Relaxed point defects in Al7Te8Sb2 (P1)

Each is one defect in a periodic cell, named by the atoms that it adds and removes. Nearby atoms may have rearranged, and its site needn't be the most stable one. Unless it was free, the lattice is the bulk crystal's, which may come from another functional.

One Te vacancy (Al28Sb8Te31, charge +2), relaxed in r2SCAN+rVV10:
67
Lattice="0.0763 10.3131 10.2483 10.2985 -10.296 0.0413 10.3619 0.0866 -10.3119" pbc="T T T"
Al 18.26 -6.661 -8.588
Te 9.853 2.215 -7.366
Te 17.459 -4.924 -6.886
Te 13.986 -6.735 -6.745
Al 12.115 -2.274 -6.733
Te 9.692 -1.493 -5.878
Sb 14.114 -2.886 -5.097
Te 12.14 1.108 -4.213
Te 11.077 -5.437 -4.141
Al 9.749 -3.246 -3.887
Al 6.389 -0.781 -3.363
Al 16.556 -0.761 -3.35
Te 7.182 -3.342 -3.306
Te 17.472 -3.302 -3.294
Al 12.97 -1.289 -3.308
Sb 15.453 -6.465 -2.868
Te 8.42 0.794 -2.685
Al 13.867 1.83 -2.305
Al 13.908 -8.518 -2.248
Te 11.093 -2.385 -1.787
Te 4.501 -0.603 -1.468
Te 14.762 -0.552 -1.452
Al 7.039 2.676 -1.434
Al 6.976 -4.044 -0.767
Sb 14.735 -4.671 -0.738
Al 17.307 -3.966 -0.696
Te 8.885 4.456 -0.668
Te 8.822 -5.978 -0.648
Al 19.958 -0.606 -0.627
Al 9.532 -0.537 -0.627
Te 12.314 2.799 -0.416
Te 12.278 -7.527 -0.242
Te 7.654 -1.946 0.715
Te 18.033 -1.848 0.733
Al 0.65 0.765 0.921
Al 10.973 0.934 0.928
Al 4.405 3.564 0.926
Al 14.537 3.571 0.867
Te 6.297 1.738 0.98
Te 16.563 1.795 0.951
Te 11.299 -4.063 1.733
Al 8.048 3.629 1.723
Te 11.371 6.161 1.786
Te 2.697 -0.489 1.972
Te 13.014 -0.38 1.993
Al 11.732 -6.559 2.341
Al 8.861 -3.36 2.607
Al 8.965 7.037 2.572
Te 9.881 2.238 2.994
Te 7.136 5.399 3.334
Te 3.706 3.518 3.54
Al 12.186 -2.305 3.584
Al 11.482 4.266 3.628
Al 3.563 0.858 4.123
Al 13.92 0.968 4.124
Te 9.717 -1.449 4.27
Sb 5.589 -0.833 4.405
Sb 5.666 9.567 4.358
Sb 3.907 7.379 5.139
Te 12.169 1.048 6.188
Al 9.29 -2.055 6.757
Al 2.789 8.957 6.948
Sb 5.159 3.726 7.31
Te 8.411 0.602 7.598
Te 0.873 7.72 8.405
Al 6.965 2.636 8.878
Sb 4.497 5.531 9.467

One Te vacancy (Al28Sb8Te31, charge +4), loosely relaxed in r2SCAN+rVV10:
67
Lattice="0.0763 10.3131 10.2483 10.2985 -10.296 0.0413 10.3619 0.0866 -10.3119" pbc="T T T"
Al 18.365 -6.726 -8.587
Te 17.315 -4.698 -7.283
Te 9.847 2.279 -7.225
Al 12.14 -2.213 -6.965
Te 13.974 -6.788 -6.735
Te 9.708 -1.401 -5.967
Sb 13.905 -3.055 -5.056
Al 10.976 -3.084 -4.421
Te 12.16 1.037 -4.164
Te 11.116 4.886 -4.126
Al 20.125 -3.202 -3.825
Al 16.723 -0.788 -3.399
Al 6.106 -0.203 -3.411
Te 17.536 -3.339 -3.334
Al 13.058 -1.277 -3.187
Sb 15.453 -6.493 -2.871
Te 8.408 0.866 -2.735
Al 13.966 1.914 -2.372
Al 13.778 -8.464 -2.216
Te 11.124 -2.616 -1.869
Te 14.899 -0.504 -1.492
Te 4.458 -0.564 -1.437
Al 6.999 2.703 -1.363
Sb 14.709 -4.655 -0.761
Al 17.265 -3.964 -0.775
Al 9.562 -0.668 -0.836
Te 8.738 -5.842 -0.635
Al 19.822 -0.432 -0.639
Te 8.86 4.476 -0.576
Te 12.34 2.752 -0.479
Te 12.189 -7.511 -0.352
Al 6.768 -4.269 0.293
Te 7.698 -1.787 0.706
Al 11.14 0.717 0.686
Te 17.947 -1.877 0.762
Al 14.529 3.579 0.832
Al 0.522 0.937 0.947
Al 4.106 3.591 0.904
Te 16.57 1.836 0.97
Te 6.154 1.84 1.056
Te 11.457 6.132 1.612
Al 8.096 3.482 1.738
Te 11.318 -4.195 1.871
Te 13.123 -0.51 1.944
Te 2.657 -0.36 1.87
Al 9.144 7.14 2.437
Al 8.978 -3.151 2.576
Te 9.94 1.952 2.782
Al 11.498 4.032 3.256
Al 12.169 -2.326 3.606
Te 3.697 3.528 3.556
Al 1.113 4.229 3.704
Te 7.772 5.279 3.805
Al 3.502 0.897 4.092
Al 13.93 0.873 4.093
Sb 5.417 -0.968 4.402
Sb 5.678 9.439 4.376
Te 9.743 -1.531 4.505
Sb 3.83 7.361 5.285
Te 10.067 4.708 5.449
Te 12.167 1.076 6.098
Al 2.668 8.99 7.032
Sb 5.202 3.894 7.355
Te 8.353 0.766 7.59
Te 0.78 7.92 8.559
Al 6.98 2.664 8.861
Sb 4.421 5.628 9.529

One Te vacancy (Al28Sb8Te31, charge -2), loosely relaxed in r2SCAN+rVV10:
67
Lattice="0.0763 10.3131 10.2483 10.2985 -10.296 0.0413 10.3619 0.0866 -10.3119" pbc="T T T"
Al 18.22 -6.6 -8.477
Te 9.939 2.499 -7.367
Te 17.004 -4.794 -7.124
Te 13.907 -6.912 -6.756
Al 12.136 -2.207 -6.757
Te 9.711 -1.487 -5.848
Sb 14.17 -2.818 -5.168
Te 10.902 4.865 -4.436
Te 12.16 1.1 -4.186
Te 11.013 -5.487 -4.148
Al 9.788 -3.241 -3.839
Al 16.737 -0.701 -3.446
Te 17.564 -3.239 -3.325
Al 13.048 -1.272 -3.332
Al 6.374 -0.795 -3.338
Te 7.234 -3.331 -3.234
Sb 15.475 -6.467 -2.917
Te 8.416 0.775 -2.627
Al 13.853 -8.494 -2.288
Al 13.91 1.849 -2.316
Te 11.195 -2.396 -1.763
Te 4.508 -0.56 -1.459
Te 14.884 -0.536 -1.542
Al 6.999 2.676 -1.425
Sb 14.795 -4.662 -0.763
Al 17.353 -3.946 -0.779
Al 6.968 -4.021 -0.67
Al 19.934 -0.422 -0.687
Te 8.899 4.428 -0.669
Te 8.799 -5.933 -0.562
Al 9.565 -0.585 -0.605
Te 12.298 -7.516 -0.408
Te 12.37 2.715 -0.369
Te 7.791 8.454 0.655
Te 7.84 -2.03 0.82
Al 11.064 0.809 0.943
Al 0.54 1.011 0.917
Te 16.581 1.807 0.945
Al 4.18 3.594 0.911
Al 14.594 3.586 0.888
Te 6.201 1.819 0.993
Al 8.022 3.622 1.708
Te 11.404 6.147 1.818
Te 12.993 -0.683 1.974
Te 2.568 -0.36 1.966
Al 8.997 7.062 2.563
Al 8.983 -3.781 2.665
Te 9.859 2.166 2.946
Al 11.108 -5.268 3.252
Te 3.482 3.674 3.431
Te 7.197 5.41 3.35
Al 12.218 -2.847 3.495
Al 11.446 4.199 3.626
Al 13.867 0.748 4.04
Al 3.53 1.067 4.06
Te 9.812 -1.731 4.304
Sb 5.562 -0.706 4.343
Sb 5.699 9.509 4.383
Sb 3.953 7.364 5.238
Te 12.185 0.969 6.109
Al 9.784 -3.265 6.408
Al 2.769 8.919 6.992
Sb 5.159 3.779 7.341
Te 8.411 0.783 7.571
Te 0.831 7.881 8.5
Al 7.012 2.649 8.866
Sb 4.477 5.567 9.502

One Te vacancy (Al28Sb8Te31, charge -4), loosely relaxed in r2SCAN+rVV10:
67
Lattice="0.0763 10.3131 10.2483 10.2985 -10.296 0.0413 10.3619 0.0866 -10.3119" pbc="T T T"
Al 18.341 -6.708 -8.503
Te 9.899 2.229 -7.407
Te 17.339 -4.891 -6.975
Te 13.829 -6.673 -6.83
Al 12.106 -2.231 -6.802
Te 9.673 -1.486 -5.906
Sb 16.489 -9.272 -5.413
Sb 14.089 -2.928 -5.168
Te 12.159 1.098 -4.28
Te 10.876 -5.511 -4.238
Al 9.695 -3.243 -3.92
Al 16.714 -0.814 -3.459
Al 6.415 -0.605 -3.457
Te 17.604 -3.287 -3.366
Te 7.104 -3.238 -3.416
Al 12.99 -1.298 -3.389
Sb 15.558 -6.688 -3.092
Te 8.603 0.689 -2.506
Al 13.87 1.831 -2.379
Al 13.882 -8.593 -2.316
Te 11.159 -2.496 -1.825
Te 4.506 -0.692 -1.587
Te 14.821 -0.554 -1.588
Al 7.079 2.61 -1.515
Sb 14.8 -4.756 -0.827
Al 6.927 -4.007 -0.846
Al 17.297 -3.962 -0.845
Te 8.901 4.447 -0.755
Al 19.908 -0.493 -0.731
Te 8.751 -5.929 -0.647
Al 9.689 -0.667 -0.509
Te 12.341 -7.585 -0.413
Te 12.331 2.699 -0.421
Te 7.71 -1.989 0.69
Te 17.981 -1.824 0.659
Al 14.527 3.613 0.828
Al 0.547 0.916 0.858
Te 6.267 1.741 0.87
Te 16.525 1.863 0.913
Al 4.245 3.544 0.879
Al 11.199 0.755 1.026
Al 8.019 3.59 1.594
Te 11.326 6.217 1.696
Te 2.603 -0.451 1.886
Te 13.216 -0.533 2.157
Te 11.204 -4.442 2.259
Al 8.932 7.087 2.481
Al 8.883 -3.35 2.694
Te 9.882 2.204 2.877
Te 7.203 5.359 3.275
Te 3.874 3.453 3.467
Al 11.366 4.303 3.516
Al 11.956 -2.358 3.683
Al 3.578 0.931 3.989
Al 14.068 1.02 4.187
Te 9.535 -1.349 4.286
Sb 5.52 -0.878 4.337
Al 1.202 4.785 5.011
Sb 3.347 6.875 5.304
Al 9.952 -3.515 6.072
Te 12.194 0.934 6.089
Al 2.684 8.779 6.925
Sb 5.095 3.794 7.304
Te 8.323 0.759 7.568
Te 0.713 7.832 8.396
Al 6.942 2.648 8.825
Sb 4.427 5.593 9.451

One Te vacancy (Al28Sb8Te31, charge +1, atomic moments summing to 0.4 μB), relaxed in r2SCAN+rVV10:
67
Lattice="0.0763 10.3131 10.2483 10.2985 -10.296 0.0413 10.3619 0.0866 -10.3119" pbc="T T T"
Al 18.268 -6.674 -8.565
Te 9.797 2.168 -7.322
Te 17.444 -4.898 -6.913
Te 14.002 -6.733 -6.738
Al 12.124 -2.263 -6.733
Te 9.696 -1.504 -5.872
Sb 14.113 -2.888 -5.089
Te 12.146 1.109 -4.208
Te 11.099 -5.438 -4.14
Al 9.759 -3.256 -3.884
Al 6.393 -0.797 -3.36
Al 16.574 -0.767 -3.354
Te 7.194 -3.359 -3.311
Te 17.483 -3.307 -3.304
Al 12.97 -1.288 -3.303
Sb 15.447 -6.486 -2.86
Te 8.42 0.79 -2.682
Al 13.856 -8.53 -2.259
Al 13.876 1.831 -2.303
Te 11.096 -2.388 -1.779
Te 4.511 -0.608 -1.489
Te 14.774 -0.554 -1.459
Al 7.023 2.664 -1.427
Al 6.979 -4.052 -0.768
Sb 14.738 -4.687 -0.701
Al 17.3 -3.974 -0.71
Te 8.884 4.451 -0.677
Te 8.831 -5.981 -0.623
Al 19.98 -0.602 -0.624
Al 9.525 -0.542 -0.621
Te 12.314 2.801 -0.42
Te 12.306 -7.543 -0.249
Te 7.627 -1.937 0.696
Te 7.753 8.441 0.674
Al 0.625 0.805 0.926
Al 10.983 0.925 0.928
Al 4.359 3.526 0.927
Al 14.536 3.572 0.872
Te 6.315 1.745 0.997
Te 16.555 1.8 0.965
Al 8.059 3.63 1.715
Te 11.275 -4.031 1.764
Te 11.389 6.165 1.786
Te 2.675 -0.47 1.975
Te 13.041 -0.371 1.97
Al 11.685 -6.568 2.348
Al 8.857 -3.324 2.599
Al 8.975 7.036 2.563
Te 9.901 2.249 2.991
Te 7.159 5.395 3.339
Al 12.17 -2.272 3.567
Te 3.701 3.522 3.555
Al 11.502 4.269 3.628
Al 3.565 0.881 4.116
Al 13.931 0.963 4.112
Te 9.71 -1.424 4.266
Sb 5.577 -0.831 4.408
Sb 5.673 9.559 4.361
Sb 3.895 7.379 5.117
Te 12.161 1.018 6.123
Al 9.285 -2.022 6.753
Al 2.794 8.955 6.935
Sb 5.166 3.729 7.32
Te 8.407 0.616 7.611
Te 0.874 7.719 8.39
Al 6.974 2.633 8.894
Sb 4.497 5.532 9.478

One Te vacancy (Al28Sb8Te31, charge +3, atomic moments summing to 0.6 μB), relaxed in r2SCAN+rVV10:
67
Lattice="0.0763 10.3131 10.2483 10.2985 -10.296 0.0413 10.3619 0.0866 -10.3119" pbc="T T T"
Al 18.376 -6.737 -8.593
Te 17.329 -4.71 -7.283
Te 9.859 2.262 -7.236
Al 12.105 -2.229 -6.949
Te 13.97 -6.791 -6.752
Te 9.695 -1.464 -5.925
Sb 13.94 -3.013 -5.086
Te 10.274 -5.62 -4.569
Al 10.989 -3.128 -4.352
Te 12.168 1.039 -4.176
Te 11.124 4.884 -4.144
Al 20.132 -3.205 -3.841
Al 16.739 -0.775 -3.405
Al 6.098 -0.195 -3.431
Te 17.547 -3.328 -3.337
Al 13.069 -1.272 -3.198
Sb 15.439 -6.484 -2.896
Te 8.402 0.862 -2.756
Al 13.962 1.905 -2.367
Al 13.77 -8.462 -2.236
Te 11.146 -2.533 -1.815
Te 4.454 -0.568 -1.457
Te 14.915 -0.505 -1.499
Al 6.996 2.71 -1.399
Sb 14.731 -4.659 -0.762
Al 17.292 -3.965 -0.774
Al 9.555 -0.611 -0.808
Te 8.749 -5.85 -0.637
Al 19.84 -0.453 -0.637
Te 8.865 4.455 -0.612
Te 12.336 2.754 -0.482
Te 12.199 -7.51 -0.357
Al 6.778 -4.284 0.29
Te 7.698 -1.802 0.701
Al 11.077 0.789 0.75
Te 7.691 8.41 0.715
Al 14.514 3.574 0.836
Al 0.544 0.924 0.933
Al 4.133 3.573 0.888
Te 6.159 1.814 0.998
Te 16.572 1.837 0.962
Al 8.024 3.547 1.729
Te 11.417 6.115 1.656
Te 11.322 -4.196 1.863
Te 13.08 -0.487 1.937
Te 2.655 -0.386 1.88
Al 9.062 7.046 2.509
Al 8.983 -3.154 2.573
Te 9.894 2.039 2.816
Al 11.472 4.093 3.392
Te 3.699 3.515 3.537
Al 12.17 -2.323 3.598
Te 7.495 5.282 3.637
Al 1.121 4.22 3.688
Al 3.513 0.889 4.083
Al 13.917 0.887 4.079
Sb 5.445 -0.942 4.4
Sb 5.669 9.454 4.354
Te 9.745 -1.524 4.494
Sb 3.843 7.355 5.257
Te 12.161 1.056 6.093
Al 2.676 8.977 7.006
Sb 5.203 3.885 7.356
Te 8.376 0.763 7.595
Te 0.795 7.903 8.542
Al 6.991 2.658 8.855
Sb 4.429 5.619 9.533

One Te vacancy (Al28Sb8Te31, charge -1, atomic moments summing to 0.4 μB), relaxed in r2SCAN+rVV10:
67
Lattice="0.0763 10.3131 10.2483 10.2985 -10.296 0.0413 10.3619 0.0866 -10.3119" pbc="T T T"
Al 18.234 -6.64 -8.518
Te 9.941 2.488 -7.362
Te 17.234 -4.828 -7.016
Te 13.935 -6.907 -6.761
Al 12.131 -2.208 -6.773
Te 9.708 -1.488 -5.862
Sb 14.176 -2.794 -5.191
Te 10.955 4.89 -4.355
Te 11.031 -5.488 -4.156
Te 12.138 1.11 -4.185
Al 9.786 -3.252 -3.865
Al 20.114 -3.175 -3.845
Al 6.366 -0.806 -3.367
Al 16.723 -0.69 -3.441
Te 17.536 -3.242 -3.32
Al 13.043 -1.269 -3.344
Te 7.231 -3.337 -3.233
Sb 15.471 -6.47 -2.931
Te 8.393 0.77 -2.644
Al 13.852 -8.503 -2.301
Al 13.902 1.854 -2.322
Te 11.191 -2.401 -1.787
Te 4.501 -0.581 -1.485
Te 14.869 -0.527 -1.542
Al 6.988 2.675 -1.43
Sb 14.781 -4.656 -0.788
Al 17.34 -3.947 -0.77
Al 6.99 -4.032 -0.671
Al 19.913 -0.412 -0.678
Te 8.886 4.426 -0.676
Te 8.816 -5.947 -0.584
Al 9.58 -0.577 -0.642
Te 12.289 -7.516 -0.432
Te 12.362 2.725 -0.374
Te 18.077 -1.841 0.697
Te 7.922 -2.064 0.835
Al 11.039 0.827 0.928
Al 0.555 1.012 0.905
Te 16.581 1.8 0.941
Al 4.174 3.595 0.865
Al 14.579 3.568 0.876
Te 6.186 1.815 0.992
Al 8.018 3.616 1.704
Te 11.404 6.146 1.804
Te 12.947 -0.697 1.965
Te 2.574 -0.358 1.951
Al 8.996 7.058 2.552
Al 9.112 -3.695 2.705
Te 9.863 2.172 2.944
Te 7.199 5.405 3.347
Al 11.189 -5.415 3.37
Te 3.479 3.711 3.406
Al 12.11 -2.734 3.577
Al 11.464 4.204 3.618
Al 13.873 0.75 4.029
Al 3.481 1.067 4.057
Sb 5.551 -0.659 4.345
Sb 5.67 9.455 4.348
Te 9.75 -1.67 4.381
Sb 3.903 7.312 5.22
Te 12.184 0.965 6.091
Al 2.748 8.91 6.983
Sb 5.146 3.798 7.357
Te 8.407 0.784 7.567
Te 0.826 7.893 8.523
Al 7.007 2.646 8.854
Sb 4.49 5.578 9.535

One Te vacancy (Al28Sb8Te31, charge -3, atomic moments summing to 0.4 μB), loosely relaxed in r2SCAN+rVV10:
67
Lattice="0.0763 10.3131 10.2483 10.2985 -10.296 0.0413 10.3619 0.0866 -10.3119" pbc="T T T"
Al 18.343 -6.72 -8.513
Te 9.91 2.236 -7.427
Te 17.382 -4.908 -6.949
Te 13.839 -6.656 -6.829
Al 12.098 -2.24 -6.799
Te 9.67 -1.488 -5.904
Sb 16.497 -9.265 -5.391
Sb 14.085 -2.918 -5.163
Te 10.89 -5.519 -4.227
Te 12.154 1.073 -4.249
Al 9.696 -3.255 -3.926
Al 16.732 -0.819 -3.462
Te 17.584 -3.337 -3.368
Te 7.109 -3.241 -3.408
Al 12.989 -1.321 -3.356
Al 6.416 -0.611 -3.442
Sb 15.551 -6.718 -3.095
Te 8.579 0.694 -2.469
Al 13.903 1.797 -2.37
Al 13.871 -8.613 -2.31
Te 11.148 -2.51 -1.817
Te 4.487 -0.718 -1.586
Te 14.845 -0.593 -1.577
Al 7.037 2.599 -1.47
Sb 14.772 -4.754 -0.833
Al 6.925 -4.009 -0.844
Al 17.278 -3.989 -0.814
Al 19.917 -0.524 -0.742
Te 8.877 4.425 -0.727
Te 8.755 -5.926 -0.648
Al 9.688 -0.677 -0.503
Te 12.315 -7.597 -0.429
Te 12.341 2.694 -0.443
Te 7.686 -1.97 0.696
Te 17.993 -1.842 0.654
Al 14.53 3.605 0.827
Al 0.559 0.894 0.856
Te 6.203 1.762 0.928
Te 16.528 1.852 0.918
Al 4.18 3.571 0.898
Al 11.192 0.774 1.006
Al 8.001 3.578 1.628
Te 11.323 6.198 1.707
Te 2.612 -0.46 1.898
Te 13.256 -0.462 2.118
Te 11.228 -4.369 2.158
Al 8.932 7.077 2.492
Al 8.867 -3.341 2.653
Te 9.878 2.183 2.886
Te 7.196 5.362 3.294
Te 3.745 3.475 3.504
Al 11.367 4.286 3.53
Al 12.037 -2.289 3.591
Al 3.554 0.924 4.013
Al 14.083 1.051 4.196
Te 9.589 -1.429 4.345
Sb 5.522 -0.869 4.342
Al 1.297 5.152 4.841
Sb 3.452 6.94 5.21
Al 9.846 -3.517 6.128
Te 12.193 0.912 6.08
Al 2.693 8.767 6.907
Sb 5.116 3.767 7.301
Te 8.342 0.745 7.566
Te 0.724 7.772 8.363
Al 6.958 2.635 8.833
Sb 4.431 5.576 9.438

One interstitial Al atom (Al29Sb8Te32, charge +1), relaxed in r2SCAN+rVV10:
69
Lattice="0.0763 10.3131 10.2483 10.2985 -10.296 0.0413 10.3619 0.0866 -10.3119" pbc="T T T"
Al 18.288 -6.63 -8.564
Te 9.837 2.244 -7.342
Te 17.432 -4.836 -6.949
Te 13.98 -6.791 -6.775
Al 12.159 -2.257 -6.776
Te 9.733 -1.494 -5.873
Sb 14.153 -2.896 -5.147
Te 12.177 1.051 -4.216
Te 11.151 4.913 -4.214
Te 11.024 -5.485 -4.149
Al 9.782 -3.25 -3.877
Al 6.402 -0.837 -3.424
Al 16.734 -0.722 -3.426
Te 7.206 -3.365 -3.316
Te 17.55 -3.277 -3.327
Al 13.042 -1.322 -3.321
Sb 15.381 -6.373 -2.907
Te 8.361 0.84 -2.781
Al 13.849 -8.465 -2.319
Al 13.907 1.843 -2.335
Te 11.116 -2.353 -1.781
Te 4.511 -0.573 -1.575
Te 14.872 -0.539 -1.537
Al 6.944 2.714 -1.513
Al 17.353 -3.965 -0.79
Al 6.951 -4.017 -0.741
Al 9.496 -0.482 -0.721
Al 19.949 -0.38 -0.741
Te 8.884 4.42 -0.714
Te 8.801 -5.922 -0.63
Sb 14.76 -4.563 -0.617
Te 12.271 -7.54 -0.422
Te 12.339 2.799 -0.445
Te 7.822 8.449 0.628
Te 7.661 -1.874 0.676
Al 14.558 3.603 0.836
Al 0.63 0.92 0.904
Al 10.91 0.986 0.857
Te 6.196 1.809 0.923
Te 16.58 1.846 0.932
Al 4.162 3.546 0.856
Al 7.98 3.631 1.633
Te 11.27 -4.218 1.8
Te 11.42 6.132 1.766
Te 2.648 -0.453 1.915
Te 12.928 -0.427 1.873
Al 15.508 -2.915 2.163
Al 9.066 7.087 2.527
Al 8.875 -3.283 2.565
Te 9.814 2.256 2.96
Te 7.189 5.458 3.324
Al 12.084 -2.328 3.508
Te 3.66 3.49 3.481
Al 1.078 4.19 3.615
Al 11.481 4.241 3.623
Al 13.878 0.899 3.983
Al 3.564 0.862 4.075
Sb 5.575 9.443 4.309
Te 9.689 -1.528 4.4
Sb 5.594 -0.833 4.358
Sb 3.76 7.304 5.148
Te 12.188 1.015 6.048
Al 9.754 -3.279 6.392
Al 2.717 8.957 6.95
Sb 5.131 3.799 7.332
Te 8.397 0.799 7.546
Te 0.811 7.889 8.465
Al 6.989 2.658 8.828
Sb 4.461 5.602 9.485

One interstitial Al atom (Al29Sb8Te32, charge +3), loosely relaxed in r2SCAN+rVV10:
69
Lattice="0.0763 10.3131 10.2483 10.2985 -10.296 0.0413 10.3619 0.0866 -10.3119" pbc="T T T"
Al 18.365 -6.846 -8.657
Te 9.859 2.041 -7.378
Te 14.02 -6.818 -6.868
Te 17.899 -5.056 -6.79
Al 12.065 -2.387 -6.712
Te 9.663 -1.526 -5.871
Sb 13.638 -3.499 -4.854
Te 12.234 0.891 -4.329
Te 11.372 -5.243 -4.195
Te 11.048 4.845 -4.171
Al 20.102 -3.203 -3.875
Al 9.767 -3.136 -3.773
Al 6.377 -0.803 -3.462
Te 17.482 -3.102 -3.448
Al 16.927 -0.471 -3.411
Te 7.21 -3.397 -3.336
Al 12.975 -1.452 -3.236
Sb 15.41 -6.466 -2.992
Te 8.415 0.79 -2.769
Al 13.822 1.695 -2.377
Al 13.86 -8.531 -2.314
Te 11.058 -2.333 -1.624
Te 4.522 -0.625 -1.572
Te 14.93 -0.602 -1.626
Al 6.994 2.7 -1.577
Al 17.247 -3.908 -0.886
Sb 14.703 -4.685 -0.831
Al 6.948 -4.033 -0.779
Te 8.824 4.489 -0.749
Te 8.858 -5.885 -0.627
Al 9.397 -0.448 -0.613
Te 12.281 2.761 -0.534
Al 20.076 -0.656 -0.449
Te 12.319 -7.706 -0.327
Te 7.517 -1.897 0.73
Al 14.493 3.589 0.738
Te 7.703 8.389 0.704
Te 6.227 1.754 0.814
Al 4.237 3.54 0.824
Al 10.959 0.929 0.912
Te 16.51 1.818 0.868
Al 0.909 0.65 1.041
Al 7.982 3.562 1.58
Te 11.275 6.12 1.748
Te 11.299 -4.29 1.845
Te 13.001 -0.457 1.856
Te 2.968 -0.706 2.105
Al 8.981 -3.181 2.482
Al 8.909 7.002 2.618
Te 9.825 2.247 2.978
Te 6.922 5.319 3.224
Te 3.512 3.521 3.423
Al 12.166 -2.364 3.497
Al 11.542 4.182 3.511
Al 10.224 -5.835 3.769
Al 13.946 0.845 4.006
Al 3.738 0.92 4.066
Sb 5.675 9.442 4.259
Te 9.776 -1.542 4.413
Sb 6.332 0.65 4.521
Al 5.796 3.278 4.814
Sb 3.856 7.325 5.103
Te 12.212 1.008 6.038
Al 2.749 8.917 6.916
Sb 5.202 3.597 7.441
Te 8.7 0.705 7.839
Te 0.887 7.78 8.469
Al 7.193 2.569 8.875
Sb 4.443 5.609 9.364

One interstitial Al atom (Al29Sb8Te32, charge -1), loosely relaxed in r2SCAN+rVV10:
69
Lattice="0.0763 10.3131 10.2483 10.2985 -10.296 0.0413 10.3619 0.0866 -10.3119" pbc="T T T"
Al 18.262 -6.634 -8.573
Te 9.777 2.128 -7.448
Te 17.456 -4.821 -6.95
Al 12.128 -2.311 -6.757
Te 13.918 -6.797 -6.736
Te 9.698 -1.566 -5.83
Sb 14.168 -2.947 -5.166
Te 10.501 4.508 -4.296
Te 12.147 0.975 -4.211
Te 10.891 -5.585 -4.129
Al 20.104 -3.353 -3.881
Al 9.697 -3.321 -3.844
Al 6.361 -0.772 -3.413
Al 16.731 -0.685 -3.403
Al 13.06 -1.385 -3.332
Te 7.134 -3.325 -3.173
Te 17.548 -3.244 -3.246
Sb 15.415 -6.442 -2.907
Te 8.38 0.829 -2.718
Al 14.014 1.814 -2.473
Al 13.813 -8.488 -2.3
Te 11.139 -2.431 -1.802
Te 4.497 -0.553 -1.52
Te 14.844 -0.562 -1.527
Al 6.957 2.684 -1.445
Al 19.955 -0.601 -0.753
Sb 14.709 -4.665 -0.739
Al 17.278 -3.954 -0.708
Al 9.678 -0.454 -0.742
Te 8.727 -5.846 -0.615
Al 6.905 -3.888 -0.566
Te 12.497 2.933 -0.56
Te 8.833 4.427 -0.636
Te 12.213 -7.579 -0.413
Sb 4.378 -4.094 0.085
Te 18.051 -1.837 0.717
Te 7.873 -1.752 0.75
Al 0.617 0.783 0.831
Al 11.136 1.037 0.758
Te 16.488 1.945 0.889
Al 4.098 3.544 0.872
Al 14.587 3.825 0.886
Te 6.145 1.812 0.973
Al 7.97 3.601 1.734
Te 11.301 6.106 1.818
Te 11.302 -4.262 1.867
Te 13.014 -0.454 1.949
Te 2.638 -0.5 1.951
Al 8.933 -3.281 2.614
Al 8.914 7.029 2.579
Te 9.879 2.145 2.856
Te 7.125 5.369 3.38
Te 3.558 3.463 3.501
Al 12.159 -2.372 3.587
Al 0.965 4.075 3.622
Al 11.418 4.187 3.642
Al 3.549 0.833 4.099
Al 13.952 0.893 4.068
Sb 5.728 9.574 4.295
Sb 5.587 -0.86 4.373
Te 9.76 -1.611 4.511
Sb 3.893 7.308 5.202
Te 12.177 0.961 6.087
Sb 5.367 3.418 6.836
Al 2.758 8.899 6.971
Te 8.403 0.761 7.647
Al 3.575 5.439 7.753
Te 0.898 7.688 8.443
Al 6.941 2.715 8.784

One interstitial Al atom (Al29Sb8Te32, charge -3), loosely relaxed in r2SCAN+rVV10:
69
Lattice="0.0763 10.3131 10.2483 10.2985 -10.296 0.0413 10.3619 0.0866 -10.3119" pbc="T T T"
Al 18.281 -6.612 -8.518
Te 9.844 2.211 -7.387
Te 13.883 -6.784 -6.836
Te 17.508 -4.848 -6.845
Al 12.093 -2.238 -6.727
Te 9.704 -1.527 -5.757
Sb 14.113 -2.922 -5.124
Te 11.038 -5.511 -4.146
Te 12.094 0.954 -4.108
Te 10.884 4.847 -4.147
Al 9.719 -3.316 -3.762
Sb 15.752 -7.326 -3.678
Al 6.068 0.289 -3.463
Al 16.75 -0.733 -3.437
Te 7.22 -3.249 -3.258
Te 17.547 -3.233 -3.179
Al 13.032 -1.395 -3.239
Te 8.403 0.962 -2.434
Al 13.83 -8.527 -2.331
Al 13.864 1.821 -2.296
Te 11.159 -2.468 -1.691
Te 4.423 -0.636 -1.549
Te 14.891 -0.549 -1.522
Al 6.667 3.148 -1.396
Sb 14.991 -5.045 -1.202
Al 6.968 -4.012 -0.806
Al 20.077 -0.282 -0.756
Te 8.788 -5.948 -0.593
Al 17.214 -3.715 -0.56
Al 9.501 -0.592 -0.644
Te 8.805 4.632 -0.646
Te 12.465 -7.339 -0.391
Te 12.246 2.779 -0.446
Te 7.675 -1.954 0.748
Te 18.238 -1.529 0.715
Al 0.73 1.084 0.789
Al 14.47 3.61 0.803
Al 10.915 0.876 0.92
Te 6.101 1.89 0.951
Te 16.526 1.904 0.977
Al 4.243 3.861 1.036
Al 15.349 -3.86 1.379
Al 7.949 3.626 1.615
Te 11.327 6.173 1.806
Te 11.268 -4.274 1.9
Te 2.593 -0.447 1.948
Te 13.021 -0.332 1.899
Al 8.962 7.223 2.514
Al 8.95 -3.217 2.722
Al 13.42 -2.833 2.744
Te 9.769 2.26 2.953
Te 6.979 5.544 3.126
Al 11.42 4.245 3.615
Te 3.58 3.376 3.667
Al 1.048 4.169 3.725
Al 13.924 0.863 4.085
Al 3.458 0.793 4.164
Sb 5.53 -0.848 4.372
Sb 5.664 9.469 4.425
Te 9.669 -1.463 4.456
Sb 3.905 7.316 5.231
Te 12.103 0.997 6.065
Al 9.726 -3.188 6.372
Al 2.686 8.947 6.884
Sb 5.099 3.782 7.357
Te 8.37 0.841 7.554
Te 0.818 7.915 8.463
Al 6.963 2.663 8.869
Sb 4.455 5.609 9.486
